Relaxed crystal structures

K2CdO2 (Pbcn), relaxed in r2SCAN:
{"group": "Pbcn", "cell": {"a": 9.965, "b": 6.176, "c": 6.196}, "sites": [["K", "8d", 0.3446, 0.1019, 0.8912], ["Cd", "4c", 0, 0.9616, 0.25], ["O", "8d", 0.099, 0.1999, 0.0206]]}

K3TlO3 (C2/m), relaxed in r2SCAN:
{"group": "C2/m", "cell": {"a": 7.475, "b": 11.544, "c": 6.653, "beta": 98.42}, "sites": [["K", "4g", 0, 0.2486, 0], ["K", "4h", 0, 0.1882, 0.5], ["K", "4i", 0.6336, 0, 0.3643], ["Tl", "4i", 0.1998, 0, 0.1352], ["O", "8j", 0.3209, 0.1509, 0.2742], ["O", "4i", 0.0899, 0, 0.8091]]}

K3TlO3 (P21/c), relaxed in r2SCAN:
{"group": "P2_1/c", "cell": {"a": 7.564, "b": 6.815, "c": 11.312, "beta": 91.85}, "sites": [["K", "4e", 0.3601, 0.538, 0.2416], ["K", "4e", 0.9341, 0.4953, 0.1582], ["K", "4e", 0.5983, 0.284, 0.0203], ["Tl", "4e", 0.174, 0.0959, 0.0589], ["O", "4e", 0.89, 0.0798, 0.1067], ["O", "4e", 0.3342, 0.9194, 0.1751], ["O", "4e", 0.2525, 0.3914, 0.0353]]}

K3TlO3 (P21/c), relaxed in r2SCAN:
{"group": "P2_1/c", "cell": {"a": 6.906, "b": 11.195, "c": 7.22, "beta": 97.51}, "sites": [["K", "4e", -0.0457, 0.2612, -0.0879], ["K", "4e", 0.5318, 0.201, 0.9983], ["K", "4e", 0.3218, 0.0604, 0.6247], ["Tl", "4e", 0.1703, 0.027, 0.1696], ["O", "4e", 0.2666, 0.2029, 0.2338], ["O", "4e", 0.2801, 0.8848, 0.3478], ["O", "4e", 0.8415, 0.05, 0.1157]]}

K3TlO3 (P21/c), relaxed in r2SCAN:
{"group": "P2_1/n", "cell": {"a": 7.265, "b": 6.701, "c": 11.809, "beta": 94.25}, "sites": [["K", "4e", -0.0704, 0.0637, 0.2664], ["K", "4e", 0.1139, 0.5764, 0.2493], ["K", "4e", 0.6192, 0.2553, 0.0054], ["Tl", "4e", 0.1547, 0.1788, -0.0154], ["O", "4e", 0.2979, 0.3806, 0.0942], ["O", "4e", 0.3448, 0.0897, 0.8589], ["O", "4e", 0.1091, 0.9033, 0.0996]]}

KCuO (I4/mmm), relaxed in r2SCAN:
{"group": "I4/mmm", "cell": {"a": 9.247, "c": 5.486}, "sites": [["K", "8i", 0.3105, 0, 0], ["Cu", "8h", 0.3608, 0.3608, 0], ["O", "8j", 0.2218, 0.5, 0]]}
